Relaxed point defects in ZnHfN2 (Pna21)

Each is one defect in a periodic cell, named by the atoms that it adds and removes. Nearby atoms may have rearranged, and its site needn't be the most stable one. Unless it was free, the lattice is the bulk crystal's, which may come from another functional.

N in place of one Hf atom (Hf15N33Zn16, charge +3, atomic moments summing to 1.5 μB), loosely relaxed in r2SCAN:
64
Lattice="-5.9685 -6.7797 5.2878 5.9685 -6.7797 5.2878 -5.9685 6.7797 5.2878" pbc="T T T"
N 0.471 -2.569 2.016
Hf -0.52 -0.761 2.164
N -0.392 -0.819 4.296
N 2.537 -5.902 4.683
N -0.499 -4.225 4.697
N -3.402 -2.532 4.725
N -3.417 0.849 4.72
N -4.053 -5.607 4.852
Zn 0.446 -2.483 5.244
Zn -2.325 -0.824 5.212
Zn -5.383 4.11 5.231
Hf 0.563 -5.884 5.28
Hf -2.481 -4.254 5.267
Hf 3.657 -4.337 5.292
Zn -5.354 -2.422 5.312
Hf -5.395 0.831 5.277
Hf -2.382 2.5 5.278
N -5.209 -5.32 5.453
N -5.418 -5.723 6.763
N 3.436 -7.644 7.308
N 0.484 -5.956 7.335
N 3.48 -4.257 7.301
N -2.498 -4.199 7.297
N -5.499 -2.483 7.319
N 0.425 -2.464 7.345
N -2.419 -0.847 7.325
N -5.477 0.829 7.344
N 0.483 -9.336 7.357
N -2.545 -7.688 7.351
N -2.417 2.59 7.374
Zn -3.455 -5.935 7.82
Hf 2.455 -9.314 7.938
Hf -0.547 -7.654 7.906
Zn -6.464 -4.168 7.882
Zn -0.497 -4.223 7.894
Hf -3.513 -2.5 7.865
Hf -6.541 -0.826 7.935
Zn -3.447 0.845 7.893
Zn -6.491 2.548 7.919
Hf -3.526 -9.358 8.011
Zn 2.488 -5.948 7.958
Hf -0.538 -0.835 8.085
N -3.473 -5.934 9.887
N -6.394 -4.304 9.904
N -9.41 -2.618 9.911
N -3.475 -2.587 9.932
N -0.478 -7.63 9.968
N -0.475 -4.292 9.96
N -6.473 -0.793 10.014
N -0.182 -11.335 10.137
N -3.393 -9.422 10.07
N -0.606 -1.068 10.258
Hf -5.422 -6.008 10.489
Hf -2.455 -4.276 10.541
Zn -2.491 -7.616 10.581
Zn -5.464 -2.589 10.572
Zn -2.629 -0.859 10.561
Zn -8.364 -1.101 10.662
N -5.535 -6.022 12.559
N -2.541 -4.253 12.626
N -2.554 -7.593 12.669
Hf -3.544 -9.325 13.112
Zn -3.62 -5.918 13.151
Zn -6.346 -4.304 13.202

N in place of one Hf atom (Hf15N33Zn16, charge -1), loosely relaxed in r2SCAN:
64
Lattice="-5.9685 -6.7797 5.2878 5.9685 -6.7797 5.2878 -5.9685 6.7797 5.2878" pbc="T T T"
N 0.516 -2.547 2.043
Hf -0.507 -0.826 2.538
N -0.536 -0.907 4.609
N 2.501 -5.941 4.669
N -0.526 -4.243 4.703
N -3.436 -2.593 4.699
N -3.452 0.835 4.674
N -3.922 -5.927 4.784
N -4.983 -5.958 5.239
Hf -2.473 -4.267 5.219
Hf 3.602 -4.287 5.245
Hf 0.563 -5.888 5.275
Zn -5.493 -2.602 5.275
Zn 0.483 -2.518 5.279
Zn -2.452 -0.849 5.27
Hf -5.403 0.863 5.278
Hf -2.458 2.514 5.271
Zn -5.473 4.301 5.253
N -2.488 -4.231 7.238
N 0.498 -9.259 7.321
N -2.489 -7.624 7.325
N 3.447 -7.629 7.31
N 0.493 -5.932 7.323
N 3.497 -4.214 7.321
N -5.488 -2.493 7.335
N 0.472 -2.521 7.318
N -2.527 -0.862 7.317
N -5.5 0.844 7.337
N -2.532 2.574 7.32
Hf 2.44 -9.277 7.916
Hf -0.514 -7.615 7.927
Zn 2.519 -5.93 7.906
Zn -6.45 -4.22 7.897
Zn -0.487 -4.206 7.922
Hf -3.522 -2.539 7.875
Hf -6.509 -0.837 7.906
Hf -0.537 -0.807 7.891
Zn -3.47 0.843 7.922
Zn -6.451 2.573 7.928
Hf -3.517 -9.309 7.951
N -5.419 -5.921 7.955
Zn -3.44 -5.927 7.965
N -0.507 -10.918 9.897
N -9.436 -2.572 9.932
N -3.477 -2.581 9.93
N -0.531 -0.932 9.891
N -3.459 -9.361 10.005
N -0.448 -7.587 9.974
N -0.44 -4.259 9.97
N -6.496 -4.155 10.017
N -6.463 -0.774 9.973
N -3.346 -5.895 10.093
Hf -5.452 -5.918 10.223
Zn -2.438 -7.658 10.544
Zn -2.409 -0.822 10.516
Hf -2.383 -4.193 10.58
Zn -5.436 -2.55 10.574
Zn -8.293 -1.148 10.651
N -5.517 -5.933 12.398
N -2.507 -7.635 12.636
Zn -3.585 -5.956 12.682
N -2.517 -4.221 12.671
Hf -3.532 -9.324 13.153
Zn -6.401 -4.293 13.224

N in place of one Hf atom (Hf15N33Zn16, charge -3, atomic moments summing to 1.5 μB), loosely relaxed in r2SCAN:
64
Lattice="-5.9685 -6.7797 5.2878 5.9685 -6.7797 5.2878 -5.9685 6.7797 5.2878" pbc="T T T"
N 0.507 -2.55 2.042
Hf -0.543 -0.834 2.524
N -0.546 -0.912 4.605
N 2.463 -5.953 4.663
N -0.527 -4.269 4.7
N -3.463 -2.56 4.67
N -3.463 0.832 4.67
Hf 0.524 -5.929 5.254
N -4.187 -5.614 5.297
Hf 3.533 -4.266 5.256
Hf -2.502 -4.242 5.281
Zn -5.482 -2.623 5.267
Zn 0.444 -2.541 5.281
Zn -2.462 -0.851 5.272
Hf -5.41 0.869 5.294
Hf -2.468 2.516 5.267
Zn -5.497 4.315 5.256
N 0.484 -9.264 7.323
N -2.491 -7.637 7.314
N 3.409 -7.617 7.318
N 0.457 -5.948 7.311
N -2.472 -4.182 7.33
N 3.465 -4.206 7.347
N -5.479 -2.523 7.325
N 0.452 -2.51 7.328
N -2.528 -0.855 7.321
N -5.521 0.827 7.349
N -2.579 2.552 7.298
Zn -3.521 -5.93 7.823
Hf -3.525 -9.315 7.932
Hf 2.431 -9.289 7.896
Hf -0.54 -7.631 7.948
Zn 2.477 -5.931 7.909
Zn -6.47 -4.221 7.906
Zn -0.486 -4.202 7.936
Hf -3.527 -2.518 7.926
Hf -6.524 -0.875 7.888
Zn -3.489 0.835 7.925
Zn -6.476 2.573 7.935
N -5.485 -5.934 7.967
Hf -0.544 -0.799 7.961
N -0.672 -10.753 9.84
N -9.275 0.635 9.776
N -9.451 -2.589 9.943
N -0.593 -0.951 9.927
N -6.433 -0.847 9.939
N -3.539 -9.356 9.984
N -0.464 -7.561 9.991
N -3.366 -5.923 10.033
N -0.445 -4.269 9.979
N -6.498 -4.179 10.028
N -3.507 -2.6 9.967
Hf -5.435 -5.932 10.26
Zn -2.479 -7.668 10.53
Zn -2.452 -0.833 10.53
Hf -2.411 -4.238 10.552
Zn -5.468 -2.564 10.583
Zn -8.367 -1.01 10.572
N -5.508 -5.942 12.424
N -2.506 -7.674 12.589
N -2.51 -4.203 12.617
Zn -3.58 -5.965 12.975
Hf -3.554 -9.316 13.179
Zn -6.396 -4.311 13.24

N in place of one Hf atom (Hf15N33Zn16, charge -5), loosely relaxed in r2SCAN:
64
Lattice="-5.9685 -6.7797 5.2878 5.9685 -6.7797 5.2878 -5.9685 6.7797 5.2878" pbc="T T T"
N 0.485 -2.542 2.049
Hf -0.599 -0.882 2.643
N -3.468 -2.542 4.596
N 2.448 -5.942 4.673
N -0.473 -4.287 4.688
N -0.559 -0.935 4.711
N -3.464 0.839 4.654
Hf 0.491 -5.96 5.231
Hf 3.484 -4.238 5.259
Zn -5.373 -2.861 5.282
Zn 0.449 -2.597 5.284
Zn -2.518 -0.87 5.27
Hf -5.411 0.849 5.292
Hf -2.477 2.52 5.268
Zn -5.513 4.333 5.271
Hf -2.534 -4.239 5.369
N -4.069 -5.49 5.53
N 0.455 -9.277 7.328
N -2.495 -7.661 7.291
N 3.392 -7.607 7.322
N 0.436 -5.97 7.303
N -5.477 -2.561 7.304
N 0.489 -2.523 7.319
N -2.561 -0.808 7.306
N -5.527 0.816 7.343
N -2.606 2.547 7.29
Zn -3.724 -5.993 7.431
N 3.443 -4.197 7.351
N -2.412 -4.039 7.478
Hf 2.425 -9.318 7.844
Hf -6.532 -0.899 7.842
Hf -3.538 -9.304 7.915
Zn 2.449 -5.928 7.898
Zn -6.5 -4.211 7.93
Hf -0.561 -0.823 7.894
Zn -3.517 0.85 7.936
Zn -6.517 2.555 7.947
Hf -0.57 -7.644 7.97
N -5.61 -5.963 8.029
Zn -0.454 -4.202 7.955
Hf -3.532 -2.468 7.991
N -0.752 -10.732 9.797
N -0.641 -1.007 9.841
N -9.113 0.731 9.796
N -6.41 -0.899 9.878
N -3.556 -9.331 9.96
N -0.489 -7.555 10.001
N -3.403 -5.92 10.012
N -0.406 -4.274 9.994
N -6.507 -4.174 10.044
N -9.464 -2.59 9.967
N -3.524 -2.564 10.033
Hf -5.429 -5.931 10.28
Zn -2.506 -7.63 10.522
Hf -2.41 -4.252 10.47
Zn -8.392 -0.93 10.506
Zn -2.444 -0.808 10.548
Zn -5.486 -2.56 10.597
N -5.512 -5.941 12.437
N -2.486 -4.183 12.523
N -2.517 -7.677 12.572
Hf -3.55 -9.297 13.209
Zn -3.61 -5.935 13.17
Zn -6.42 -4.325 13.219

N in place of one Hf atom (Hf15N33Zn16, charge +2, atomic moments summing to 0.7 μB), loosely relaxed in r2SCAN:
64
Lattice="-5.9685 -6.7797 5.2878 5.9685 -6.7797 5.2878 -5.9685 6.7797 5.2878" pbc="T T T"
N 0.511 -2.564 2.037
Hf -0.487 -0.8 2.227
N -0.403 -0.783 4.336
N 2.525 -5.904 4.686
N -0.515 -4.245 4.702
N -3.402 -2.53 4.721
N -3.431 0.855 4.713
N -4.052 -5.611 4.861
Zn 0.452 -2.494 5.217
Zn -2.334 -0.813 5.218
Hf 0.553 -5.889 5.281
Hf 3.649 -4.343 5.288
Hf -2.481 -4.25 5.273
Zn -5.353 -2.42 5.311
Hf -5.405 0.85 5.275
Hf -2.394 2.503 5.273
Zn -5.381 4.134 5.28
N -5.209 -5.332 5.468
N -5.417 -5.737 6.778
N -2.535 -7.678 7.341
N 3.461 -7.661 7.317
N 0.484 -5.964 7.335
N 3.474 -4.264 7.296
N -2.504 -4.194 7.302
N -5.509 -2.487 7.318
N 0.433 -2.48 7.311
N -2.438 -0.853 7.319
N -5.479 0.828 7.339
N 0.484 -9.334 7.361
N -2.414 2.576 7.369
Zn -3.451 -5.935 7.824
Hf 2.462 -9.314 7.935
Hf -0.545 -7.652 7.91
Zn -6.468 -4.18 7.877
Zn -0.492 -4.219 7.902
Hf -3.524 -2.502 7.875
Hf -6.544 -0.822 7.927
Zn -3.449 0.844 7.896
Zn -6.478 2.561 7.928
Hf -3.521 -9.358 7.999
Zn 2.494 -5.966 7.95
Hf -0.537 -0.848 8.046
N -3.469 -5.929 9.884
N -6.406 -4.292 9.902
N -9.402 -2.615 9.893
N -3.485 -2.585 9.935
N -0.479 -7.625 9.972
N -0.479 -4.278 9.963
N -6.476 -0.798 10.004
N -3.391 -9.425 10.064
N -0.185 -11.341 10.15
N -0.617 -1.068 10.174
Hf -5.422 -5.984 10.497
Hf -2.45 -4.268 10.538
Zn -2.496 -7.617 10.578
Zn -5.465 -2.586 10.574
Zn -2.602 -0.859 10.563
Zn -8.367 -1.1 10.653
N -5.529 -6.01 12.562
N -2.539 -4.253 12.621
N -2.557 -7.592 12.664
Hf -3.547 -9.329 13.11
Zn -3.617 -5.914 13.159
Zn -6.353 -4.302 13.208

N in place of one Hf atom (Hf15N33Zn16, charge -2, atomic moments summing to 0.7 μB), loosely relaxed in r2SCAN:
64
Lattice="-5.9685 -6.7797 5.2878 5.9685 -6.7797 5.2878 -5.9685 6.7797 5.2878" pbc="T T T"
N 0.509 -2.56 2.039
Hf -0.525 -0.826 2.468
N -0.541 -0.903 4.56
N 2.469 -5.95 4.657
N -0.534 -4.242 4.709
N -3.458 -2.56 4.686
N -3.462 0.824 4.676
Hf 3.576 -4.293 5.246
Zn -5.493 4.305 5.247
Hf 0.532 -5.901 5.261
N -4.338 -5.605 5.289
Hf -2.492 -4.224 5.275
Zn -5.494 -2.607 5.27
Zn 0.456 -2.51 5.28
Zn -2.439 -0.85 5.27
Hf -5.411 0.859 5.289
Hf -2.472 2.51 5.272
N 0.482 -9.26 7.32
N -2.504 -7.631 7.313
N 3.411 -7.626 7.315
N 0.468 -5.936 7.313
N -2.48 -4.202 7.311
N 3.485 -4.227 7.327
N -5.491 -2.503 7.334
N 0.451 -2.5 7.332
N -2.519 -0.858 7.325
N -5.523 0.832 7.348
N -2.563 2.563 7.312
Hf -3.528 -9.319 7.946
Hf 2.431 -9.289 7.911
Hf -0.539 -7.619 7.929
N -5.435 -5.929 7.948
Zn -3.465 -5.922 7.935
Zn 2.49 -5.936 7.911
Zn -6.453 -4.231 7.885
Zn -0.485 -4.199 7.933
Hf -3.529 -2.522 7.911
Hf -6.53 -0.855 7.909
Zn -3.485 0.835 7.915
Zn -6.472 2.573 7.938
Hf -0.546 -0.796 7.99
N -0.575 -10.852 9.871
N -9.455 -2.602 9.918
N -9.431 0.653 9.907
N -3.499 -9.367 10
N -0.465 -7.575 9.975
N -0.448 -4.271 9.978
N -6.508 -4.173 10.012
N -3.515 -2.595 9.955
N -0.581 -0.936 9.969
N -6.473 -0.805 9.966
N -3.359 -5.917 10.085
Hf -5.454 -5.931 10.238
Zn -2.456 -7.683 10.533
Zn -2.458 -0.836 10.526
Hf -2.404 -4.21 10.565
Zn -5.474 -2.555 10.574
Zn -8.362 -1.1 10.598
N -5.528 -5.942 12.414
N -2.519 -7.654 12.614
N -2.521 -4.221 12.643
Zn -3.593 -5.964 12.745
Hf -3.546 -9.339 13.149
Zn -6.399 -4.297 13.229

N in place of one Hf atom (Hf15N33Zn16, charge -4, atomic moments summing to 0.7 μB), loosely relaxed in r2SCAN:
64
Lattice="-5.9685 -6.7797 5.2878 5.9685 -6.7797 5.2878 -5.9685 6.7797 5.2878" pbc="T T T"
N 0.497 -2.539 2.042
Hf -0.567 -0.85 2.59
N -3.501 -2.519 4.594
N 2.464 -5.953 4.663
N -0.459 -4.268 4.689
N -0.552 -0.924 4.663
N -3.464 0.837 4.662
Hf 0.519 -5.942 5.245
Hf 3.525 -4.261 5.249
Hf -2.505 -4.2 5.244
Zn -5.466 -2.661 5.256
Zn 0.464 -2.563 5.285
Zn -2.496 -0.861 5.263
Hf -5.413 0.853 5.28
Hf -2.469 2.511 5.281
Zn -5.508 4.318 5.26
N -4.014 -5.592 5.507
N 0.453 -9.269 7.32
N -2.494 -7.657 7.293
N 3.408 -7.598 7.308
N 0.448 -5.953 7.311
N 3.455 -4.202 7.339
N -5.478 -2.536 7.317
N 0.472 -2.522 7.325
N -2.546 -0.85 7.307
N -5.52 0.821 7.333
N -2.586 2.548 7.312
N -2.454 -4.135 7.35
Zn -3.628 -5.936 7.564
Hf 2.418 -9.284 7.843
Hf -3.532 -9.308 7.926
Hf -0.56 -7.63 7.946
Zn 2.464 -5.922 7.902
Zn -6.492 -4.21 7.92
Zn -0.497 -4.202 7.936
Hf -3.525 -2.517 7.948
Hf -6.524 -0.882 7.876
Hf -0.548 -0.814 7.92
Zn -3.499 0.831 7.926
Zn -6.475 2.567 7.94
N -5.551 -5.939 8.017
N -9.108 0.699 9.829
N -0.667 -10.794 9.857
N -0.611 -0.986 9.872
N -6.415 -0.871 9.917
N -3.522 -9.339 9.975
N -0.476 -7.575 9.99
N -3.381 -5.919 10.029
N -0.435 -4.279 9.982
N -6.503 -4.178 10.043
N -9.463 -2.612 9.952
N -3.509 -2.596 9.997
Hf -5.424 -5.931 10.272
Zn -2.494 -7.64 10.536
Hf -2.411 -4.254 10.539
Zn -8.383 -1.002 10.524
Zn -2.441 -0.824 10.525
Zn -5.476 -2.564 10.584
N -5.488 -5.943 12.446
N -2.51 -7.669 12.596
N -2.497 -4.193 12.603
Zn -3.576 -5.953 13.108
Hf -3.55 -9.312 13.192
Zn -6.392 -4.322 13.253

Zn in place of one N atom (Hf16N31Zn17, charge +1), loosely relaxed in r2SCAN:
64
Lattice="-5.9685 -6.7797 5.2878 5.9685 -6.7797 5.2878 -5.9685 6.7797 5.2878" pbc="T T T"
N 0.405 -2.427 2.056
Hf -0.514 -0.714 2.586
N 2.508 -5.929 4.694
N -0.482 -4.268 4.686
N -3.475 -2.594 4.682
N -0.482 -0.778 4.726
N -3.48 0.848 4.683
Hf -2.459 -4.298 5.224
Zn 0.493 -2.568 5.21
Zn -2.535 -0.855 5.227
Hf 0.544 -5.932 5.264
Hf 3.546 -4.27 5.266
Zn -5.476 -2.6 5.258
Hf -5.432 0.841 5.276
Hf -2.525 2.529 5.332
Zn -5.524 4.294 5.254
Zn -5.079 -5.372 7.079
N 0.519 -9.313 7.345
N 3.522 -7.604 7.324
N 0.481 -5.99 7.329
N -2.591 -4.319 7.309
N 3.452 -4.216 7.348
N -5.549 -2.633 7.339
N 0.451 -2.639 7.251
N -2.649 -0.933 7.274
N -5.522 0.816 7.331
N -2.499 -7.662 7.353
N -2.604 2.553 7.368
Hf -0.639 -0.977 7.627
Hf -3.583 -9.298 7.926
Hf 2.476 -9.269 7.926
Hf -0.518 -7.675 7.927
Zn 2.476 -5.943 7.928
Zn -0.487 -4.286 7.93
Hf -3.581 -2.605 7.93
Hf -6.512 -0.889 7.919
Zn -3.523 0.79 7.94
Zn -6.436 2.57 7.937
Zn -6.705 -4.027 8.229
Zn -3.112 -6.029 8.272
N -0.555 -0.92 9.678
N -9.377 0.818 9.845
N -0.51 -10.998 9.856
N -3.468 -9.371 9.968
N -0.464 -7.637 9.982
N -0.45 -4.252 9.972
N -9.484 -2.563 9.999
N -3.469 -2.573 9.979
N -6.459 -0.832 9.969
N -3.332 -5.928 10.215
N -6.504 -4.174 10.18
Hf -5.393 -5.875 10.497
Zn -2.447 -0.835 10.51
Zn -2.435 -7.723 10.618
Hf -2.376 -4.189 10.635
Zn -5.436 -2.492 10.605
Zn -8.479 -0.846 10.565
N -2.498 -7.718 12.646
N -5.497 -5.983 12.667
N -2.462 -4.163 12.674
Zn -3.362 -5.948 13.058
Zn -6.543 -4.168 13.079
Hf -3.588 -9.337 13.225
Hf -5.447 -5.969 15.092

Zn in place of one N atom (Hf16N31Zn17, charge +3), loosely relaxed in r2SCAN:
64
Lattice="-5.9685 -6.7797 5.2878 5.9685 -6.7797 5.2878 -5.9685 6.7797 5.2878" pbc="T T T"
N 0.397 -2.411 2.061
Hf -0.504 -0.701 2.603
N -3.458 -2.57 4.625
N -3.404 -5.928 4.661
N 2.505 -5.928 4.691
N -0.467 -4.259 4.682
N -0.45 -0.739 4.669
N -3.489 0.852 4.683
Hf 0.532 -5.957 5.227
Hf -2.428 -4.235 5.229
Zn -5.445 -2.552 5.22
Zn 0.5 -2.56 5.211
Zn -2.53 -0.84 5.217
Hf 3.515 -4.26 5.271
Hf -5.438 0.846 5.289
Hf -2.491 2.504 5.3
Zn -5.517 4.25 5.283
Zn -4.899 -4.949 6.994
N 0.517 -9.352 7.325
N -2.466 -7.712 7.325
N 3.546 -7.586 7.336
N 0.468 -6.013 7.297
N -2.732 -4.291 7.31
N 3.378 -4.207 7.342
N -5.525 -2.701 7.324
N 0.417 -2.642 7.255
N -2.634 -0.911 7.261
N -5.523 0.803 7.347
N -2.57 2.534 7.342
Hf -0.682 -1.041 7.785
Hf -3.581 -9.322 7.903
Hf 2.492 -9.276 7.871
Hf -0.501 -7.699 7.925
Zn 2.447 -5.953 7.93
Zn -0.425 -4.32 7.943
Hf -6.51 -0.924 7.871
Zn -3.521 0.805 7.94
Zn -6.43 2.57 7.93
Hf -3.585 -2.536 7.981
Zn -3.072 -6.088 8.17
Zn -6.797 -4.034 8.156
N -0.532 -0.899 9.822
N -3.476 -9.366 9.944
N -6.457 -0.876 9.915
N -0.481 -11.009 9.953
N -0.48 -7.627 9.992
N -0.489 -4.265 9.96
N -9.476 -2.587 10.001
N -3.455 -2.562 10.025
N -3.479 -5.944 10.077
N -6.444 -4.293 10.068
Zn -2.474 -7.704 10.589
Hf -2.425 -4.239 10.589
Zn -5.459 -2.539 10.577
Zn -8.452 -0.876 10.555
Zn -2.463 -0.819 10.553
Hf -5.408 -5.914 10.729
N -2.51 -7.707 12.627
N -2.463 -4.199 12.63
N -5.527 -6.044 12.843
Hf -3.619 -9.32 13.231
Zn -3.219 -5.951 13.171
Zn -6.597 -4.11 13.159
Hf -5.424 -5.949 14.998

Zn in place of one N atom (Hf16N31Zn17, charge +5), loosely relaxed in r2SCAN:
64
Lattice="-5.9685 -6.7797 5.2878 5.9685 -6.7797 5.2878 -5.9685 6.7797 5.2878" pbc="T T T"
N 0.386 -2.462 2.085
Hf -0.527 -0.793 2.631
N -3.47 -2.585 4.564
N 2.57 -5.935 4.717
N -0.454 -4.27 4.707
N -0.465 -0.793 4.685
N -3.498 0.808 4.705
Zn -5.441 -2.389 4.952
Hf 0.581 -5.945 5.241
Hf -2.431 -4.257 5.162
Zn 0.53 -2.599 5.224
Zn -2.548 -0.884 5.237
Hf 3.583 -4.291 5.327
Hf -5.445 0.826 5.305
Hf -2.512 2.465 5.316
Zn -5.507 4.219 5.302
Zn -4.971 -4.275 6.522
N -3.054 -4.276 7.186
N -2.578 -7.68 7.332
N 3.565 -7.609 7.337
N 0.508 -6.029 7.299
N 0.433 -2.651 7.261
N -2.645 -0.944 7.289
N 0.463 -9.357 7.385
N 3.404 -4.239 7.384
N -5.576 -2.574 7.403
N -5.504 0.807 7.368
N -2.537 2.518 7.374
Hf 2.48 -9.293 7.808
Hf -0.698 -1.076 7.78
Hf -3.583 -9.354 7.942
Hf -0.576 -7.665 7.859
Zn 2.477 -5.985 7.963
Zn -0.177 -4.342 8.022
Hf -6.552 -0.851 7.95
Zn -3.506 0.803 7.96
Zn -6.431 2.542 7.956
Zn -3.148 -5.998 8.084
Hf -3.635 -2.498 8.083
Zn -6.833 -3.881 8.249
N -0.482 -0.912 9.839
N -0.542 -7.583 9.921
N -9.325 0.79 9.882
N -3.436 -9.423 9.979
N -3.504 -5.958 10.014
N -0.487 -4.278 9.967
N -9.473 -2.62 10.006
N -6.448 -0.866 10.006
N -6.444 -4.323 10.091
N -3.448 -2.586 10.127
N -0.287 -11.094 10.305
Zn -2.503 -7.711 10.564
Hf -2.422 -4.285 10.61
Zn -5.472 -2.549 10.615
Zn -8.462 -0.913 10.572
Zn -2.416 -0.831 10.555
Hf -5.407 -5.96 10.709
N -2.521 -7.719 12.598
N -2.458 -4.225 12.646
N -5.563 -6.028 12.836
Zn -6.566 -4.176 12.994
Zn -3.202 -5.973 13.125
Hf -3.602 -9.326 13.234
Hf -5.344 -6.008 14.928

Zn in place of one N atom (Hf16N31Zn17, charge -1), loosely relaxed in r2SCAN:
64
Lattice="-5.9685 -6.7797 5.2878 5.9685 -6.7797 5.2878 -5.9685 6.7797 5.2878" pbc="T T T"
N 0.41 -2.499 2.055
Hf -0.533 -0.76 2.612
N 2.529 -5.908 4.702
N -0.477 -4.268 4.69
N -3.462 -2.618 4.714
N -0.511 -0.811 4.729
N -3.468 0.853 4.689
Zn 0.502 -2.558 5.218
Zn -2.534 -0.858 5.242
Hf 0.558 -5.926 5.258
Hf -2.443 -4.312 5.272
Hf 3.552 -4.243 5.279
Zn -5.475 -2.634 5.29
Hf -5.412 0.846 5.301
Hf -2.527 2.56 5.34
Zn -5.524 4.29 5.287
N 0.555 -9.327 7.335
N -2.335 -7.721 7.313
N 3.472 -7.648 7.33
N 0.497 -5.968 7.311
Zn -5.265 -5.543 7.275
N -2.487 -4.287 7.341
N 3.29 -4.155 7.334
N 0.444 -2.571 7.26
N -2.641 -0.908 7.29
N -5.552 -2.632 7.355
N -5.502 0.811 7.351
N -2.602 2.583 7.376
Hf -0.624 -0.897 7.64
Hf 2.489 -9.323 7.942
Hf -3.571 -9.235 7.903
Zn 2.485 -5.945 7.922
Zn -0.467 -4.256 7.92
Hf -3.572 -2.616 7.904
Hf -6.51 -0.9 7.905
Zn -3.502 0.822 7.944
Zn -6.447 2.556 7.933
Hf -0.44 -7.678 7.952
Zn -3.238 -6.123 8.128
Zn -6.813 -4.155 8.157
N -0.554 -0.906 9.705
N -0.5 -11.007 9.828
N -9.383 0.836 9.84
N -3.457 -9.348 9.949
N -3.47 -2.57 9.948
N -6.432 -0.822 9.949
Hf 0.514 -12.765 10.027
N -0.432 -7.638 10.02
N -0.413 -4.256 9.97
N -9.491 -2.525 10.031
N -3.316 -5.912 10.163
N -6.532 -4.135 10.175
Hf -5.401 -5.863 10.372
Zn -2.458 -0.84 10.53
Zn -2.438 -7.68 10.601
Hf -2.366 -4.201 10.574
Zn -5.438 -2.501 10.587
Zn -8.446 -0.818 10.566
N -5.49 -5.956 12.53
N -2.496 -7.672 12.633
N -2.456 -4.191 12.619
Zn -3.443 -5.929 13.058
Zn -6.503 -4.206 13.069
Hf -3.611 -9.263 13.251

Zn in place of one N atom (Hf16N31Zn17, charge -3), loosely relaxed in r2SCAN:
64
Lattice="-5.9685 -6.7797 5.2878 5.9685 -6.7797 5.2878 -5.9685 6.7797 5.2878" pbc="T T T"
Hf -0.734 -1.168 2.807
N 2.554 -5.886 4.703
N -0.492 -4.296 4.713
N -3.449 0.851 4.693
N -3.506 -2.651 4.756
Hf -5.455 -5.994 4.938
N -0.552 -0.918 4.88
Hf 0.592 -5.912 5.296
Hf -2.457 -4.328 5.323
Hf 3.59 -4.241 5.306
Zn -5.517 -2.62 5.299
Zn 0.545 -2.611 5.268
Zn -2.581 -0.89 5.289
Hf -5.4 0.853 5.292
Hf -2.485 2.57 5.295
Zn -5.518 4.331 5.297
N 0.495 -9.328 7.333
N -2.354 -7.655 7.315
N 3.321 -7.714 7.314
N 0.537 -5.935 7.337
N 0.519 -2.542 7.286
N -5.566 -2.426 7.325
N -2.636 -0.884 7.325
N -5.485 0.838 7.34
N -2.581 2.614 7.332
N -5.514 4.122 7.33
Zn -5.494 -5.968 7.409
N -2.347 -4.181 7.367
N 3.365 -4.133 7.364
Hf -0.578 -0.846 7.577
Hf -3.562 -9.207 7.895
Hf -0.452 -7.642 7.925
Zn 2.565 -5.941 7.919
Zn -0.403 -4.205 7.946
Hf -3.592 -2.596 7.879
Hf -6.542 -0.8 7.949
Zn -3.481 0.861 7.938
Zn -6.509 2.507 7.946
Hf 2.418 -9.396 7.967
Zn -3.291 -5.94 7.973
Zn -6.601 -4.08 8.031
N -0.528 -0.893 9.656
N -0.49 -11.015 9.822
N -9.386 0.832 9.834
N -3.426 -9.351 9.945
N -3.475 -2.551 9.918
N -0.442 -7.609 9.979
N -0.396 -4.246 9.99
N -9.462 -2.51 10.03
N -6.414 -0.792 10.004
N -3.323 -5.887 10.069
N -6.503 -4.118 10.108
Hf -5.418 -5.891 10.191
Hf -2.378 -4.196 10.531
Zn -2.402 -0.831 10.549
Zn -2.449 -7.628 10.568
Zn -5.427 -2.506 10.591
Zn -8.45 -0.799 10.58
N -5.491 -5.914 12.383
N -2.512 -7.618 12.6
N -2.496 -4.228 12.575
Zn -3.552 -5.93 13.066
Zn -6.494 -4.259 13.071
Hf -3.552 -9.239 13.254

Zn in place of one N atom (Hf16N31Zn17, charge +2, atomic moments summing to 0.6 μB), loosely relaxed in r2SCAN:
64
Lattice="-5.9685 -6.7797 5.2878 5.9685 -6.7797 5.2878 -5.9685 6.7797 5.2878" pbc="T T T"
N 0.403 -2.4 2.059
Hf -0.494 -0.676 2.595
N -3.465 -2.583 4.647
N 2.501 -5.931 4.691
N -0.478 -4.259 4.685
N -0.472 -0.757 4.69
N -3.489 0.848 4.684
Hf 0.531 -5.947 5.236
Hf -2.448 -4.269 5.226
Zn -5.456 -2.588 5.233
Zn 0.486 -2.557 5.215
Zn -2.531 -0.849 5.22
Hf 3.523 -4.266 5.266
Hf -5.437 0.842 5.29
Hf -2.52 2.518 5.323
Zn -5.521 4.273 5.274
Zn -4.965 -5.093 7.03
N 0.528 -9.328 7.335
N -2.479 -7.693 7.333
N 3.547 -7.581 7.329
N 0.469 -6.006 7.305
N -2.688 -4.321 7.313
N 3.409 -4.214 7.344
N -5.533 -2.707 7.335
N 0.424 -2.639 7.259
N -2.641 -0.926 7.267
N -5.529 0.804 7.346
N -2.601 2.54 7.359
Hf -0.662 -1.006 7.722
Hf -3.583 -9.309 7.918
Hf 2.498 -9.266 7.892
Hf -0.51 -7.691 7.929
Zn 2.456 -5.949 7.929
Zn -0.451 -4.311 7.936
Hf -6.503 -0.928 7.887
Zn -3.528 0.792 7.94
Zn -6.432 2.582 7.934
Hf -3.58 -2.575 7.959
Zn -3.112 -6.085 8.227
Zn -6.77 -4.055 8.215
N -0.532 -0.889 9.765
N -0.512 -10.994 9.884
N -6.456 -0.861 9.931
N -9.353 0.829 9.872
N -3.48 -9.368 9.961
N -0.466 -7.636 9.992
N -0.465 -4.259 9.963
N -9.485 -2.576 9.996
N -3.456 -2.566 10.004
N -6.485 -4.223 10.149
N -3.4 -5.945 10.157
Zn -2.453 -0.823 10.535
Zn -2.448 -7.722 10.607
Hf -5.405 -5.896 10.624
Hf -2.397 -4.217 10.607
Zn -5.443 -2.511 10.592
Zn -8.461 -0.865 10.551
N -2.495 -7.725 12.636
N -2.454 -4.177 12.643
N -5.511 -6.013 12.764
Zn -3.265 -5.954 13.107
Zn -6.581 -4.131 13.107
Hf -3.608 -9.331 13.227
Hf -5.419 -5.934 15.03
